Relaxed crystal structures

Cd2GeI6 (R-3m), relaxed in optB86b-vdW:
{"group": "R-3m", "cell": {"a": 4.245, "c": 61.953}, "sites": [["Cd", "6c", 0, 0, 0.4446], ["Ge", "3a", 0, 0, 0], ["I", "6c", 0, 0, 0.0832], ["I", "6c", 0, 0, 0.1941], ["I", "6c", 0, 0, 0.3049]]}

GeI2 (P-3m1), relaxed in optB86b-vdW:
{"group": "P-3m1", "cell": {"a": 4.23, "c": 6.878}, "sites": [["Ge", "1a", 0, 0, 0], ["I", "2d", "1/3", "2/3", 0.2566]]}

Cu2CdI4 (I-42m), relaxed in optB86b-vdW:
{"group": "I-42m", "cell": {"a": 6.071, "c": 12.232}, "sites": [["Cd", "2a", 0, 0, 0], ["Cu", "4d", 0, 0.5, 0.25], ["I", "8i", 0.2727, 0.2727, 0.1283]]}

CuCdI3 (P-3m1), relaxed in optB86b-vdW:
{"group": "P-3m1", "cell": {"a": 4.194, "c": 20.995}, "sites": [["Cu", "2d", "1/3", "2/3", 0.9669], ["Cd", "2c", 0, 0, 0.3349], ["I", "2d", "1/3", "2/3", 0.0904], ["I", "2d", "1/3", "2/3", 0.7489], ["I", "2d", "1/3", "2/3", 0.4186]]}

KGeI3 (R-3), relaxed in optB86b-vdW:
{"group": "R-3", "cell": {"a": 7.915, "c": 22.926}, "sites": [["K", "6c", 0, 0, 0.3552], ["Ge", "6c", 0, 0, 0.1709], ["I", "18f", 0.3381, 1.0505, 0.0897]]}

CuCdI3 (R-3m), relaxed in optB86b-vdW:
{"group": "R-3m", "cell": {"a": 4.194, "c": 63.044}, "sites": [["Cu", "6c", 0, 0, 0.3444], ["Cd", "6c", 0, 0, 0.1115], ["I", "6c", 0, 0, 0.3032], ["I", "6c", 0, 0, 0.4169], ["I", "6c", 0, 0, 0.194]]}

Cu2CdI4 (I222), relaxed in optB86b-vdW:
{"group": "I222", "cell": {"a": 5.182, "b": 6.773, "c": 13.127}, "sites": [["Cd", "2a", 0, 0, 0], ["Cu", "2d", 0, 0.5, 0], ["Cu", "2c", 0, 0, 0.5], ["I", "8k", 0.2622, 0.2641, 0.1301]]}

Cu2CdI4 (C2/m), relaxed in optB86b-vdW:
{"group": "C2/m", "cell": {"a": 15.987, "b": 4.163, "c": 7.281, "beta": 117.17}, "sites": [["Cd", "2a", 0, 0, 0], ["Cu", "4i", 0.7027, 0, 0.0059], ["I", "4i", 0.116, 0, 0.7593], ["I", "4i", 0.6303, 0, 0.2729]]}

Cu2GeI4 (C2/m), relaxed in optB86b-vdW:
{"group": "C2/m", "cell": {"a": 15.592, "b": 4.14, "c": 7.353, "beta": 116.15}, "sites": [["Ge", "2a", 0, 0, 0], ["Cu", "4i", 0.6983, 0, 0.0087], ["I", "4i", 0.1165, 0, 0.762], ["I", "4i", 0.6298, 0, 0.2816]]}

CuCdI3 (P3m1), relaxed in optB86b-vdW:
{"group": "P3m1", "cell": {"a": 4.196, "c": 20.936}, "sites": [["Cu", "1b", "1/3", "2/3", 0.9667], ["Cu", "1c", "2/3", "1/3", 0.0337], ["I", "1b", "1/3", "2/3", 0.0908], ["I", "1c", "2/3", "1/3", 0.9099], ["I", "1c", "2/3", "1/3", 0.2518], ["Cd", "1a", 0, 0, 0.3357], ["I", "1b", "1/3", "2/3", 0.4196], ["I", "1c", "2/3", "1/3", 0.5826], ["Cd", "1b", "1/3", "2/3", 0.6664], ["I", "1a", 0, 0, 0.7504]]}

Cu2GeI4 (P2/m), relaxed in optB86b-vdW:
{"group": "P2/m", "cell": {"a": 6.986, "b": 4.235, "c": 7.234, "beta": 89.64}, "sites": [["Ge", "1a", 0, 0, 0], ["Cu", "2n", 0.3861, 0.5, 0.1392], ["I", "2m", 0.2669, 0, 0.3205], ["I", "2n", 0.2355, 0.5, 0.8041]]}

Cs2GeI4 (I4/mmm), relaxed in optB86b-vdW:
{"group": "I4/mmm", "cell": {"a": 5.828, "c": 18.975}, "sites": [["Ge", "2a", 0, 0, 0], ["Cs", "4e", 0, 0, 0.3597], ["I", "4c", 0, 0.5, 0], ["I", "4e", 0, 0, 0.1601]]}
